Relaxed surfaces of Ce4PtO9 (Fmmm)

Miller indices refer to the conventional cell with roughly a = 5.5 Å, b = 16.4 Å, c = 16.7 Å. A slab's termination, or an adsorbate's site, needn't be the most stable one. Unless it was free, the lattice is the bulk crystal's, which may come from another functional.

A (133) slab with CO added as an adsorbate (CCe24O55Pt6), relaxed in r2SCAN with the first 28 atoms held:
86
Lattice="11.6098 0 0 -5.8003 10.1468 0 0 0 23.5802" pbc="T T F"
O 3.804 8.875 6.523
O -0.02 2.442 6.597
O 5.779 5.51 6.625
O 1.96 5.576 6.57
O -1.943 5.669 6.622
O -3.793 8.869 6.575
Pt 5.803 8.968 6.568
O 3.92 2.238 6.659
O 7.708 2.262 6.681
O -0.014 9.061 6.671
Ce 3.855 6.634 7.279
Ce 3.887 0.017 7.423
Ce 7.731 0.002 7.421
Ce 5.792 3.355 7.386
Ce 9.634 3.44 7.418
Ce 1.964 3.46 7.418
Ce -3.816 6.711 7.396
Ce -0.046 6.779 7.379
Pt -0.004 1.152 8.123
O 5.8 7.817 8.109
O 1.924 7.87 8.085
O 5.799 1.125 8.226
O 1.983 1.188 8.178
O 9.622 1.187 8.192
O 3.857 4.474 8.183
O 7.759 4.539 8.21
O -0.026 4.589 8.199
O -1.914 7.882 8.224
O 3.853 0.029 9.738
O 7.729 0.087 9.715
O -1.951 3.427 9.728
O 1.943 3.403 9.748
O 5.798 3.419 9.737
O 3.95 6.738 9.666
O -0.036 6.786 9.728
Pt 1.953 6.801 9.748
O 7.707 6.815 9.73
O 0.013 0.012 9.792
Ce 5.775 1.21 10.535
Ce -0.007 4.484 10.485
Ce 3.891 4.508 10.533
Ce 7.712 4.554 10.521
Ce 5.804 7.94 10.537
Ce 1.955 1.169 10.553
Ce 9.674 1.237 10.587
Ce -1.938 7.923 10.576
O 0.007 2.295 11.345
O 3.87 2.305 11.335
O 7.722 2.317 11.326
O -1.955 5.708 11.282
O 5.811 5.689 11.346
Pt 1.916 9.061 11.328
O 1.938 5.631 11.362
O -3.845 9.053 11.354
O -0.081 9.121 11.411
O 3.903 9.082 11.351
O 3.866 4.595 12.848
O 5.777 7.976 12.849
O 9.694 1.134 12.87
O 1.912 1.19 12.864
O 5.802 1.245 12.891
O 0.045 4.537 12.886
O 7.683 4.535 12.901
Pt -1.94 4.567 12.943
O -1.946 8.01 13.012
O 1.956 7.99 12.99
Ce 0.03 2.279 13.655
Ce 7.705 2.254 13.656
Ce 3.874 2.367 13.689
Ce 1.951 5.713 13.651
Ce 5.773 5.702 13.653
Ce 3.914 9.096 13.696
Ce -3.91 9.156 13.666
Ce -0.006 9.223 13.78
O -0.005 0.057 14.44
O 3.879 0.203 14.446
O 1.965 3.471 14.394
O 5.74 3.485 14.415
O 3.881 6.787 14.407
O 7.716 0.148 14.491
O 9.688 3.271 14.468
O -3.979 7.036 14.519
O 0.071 7.05 14.551
Pt -1.95 6.872 14.669
C -1.955 5.982 16.27
O -1.958 5.456 17.283
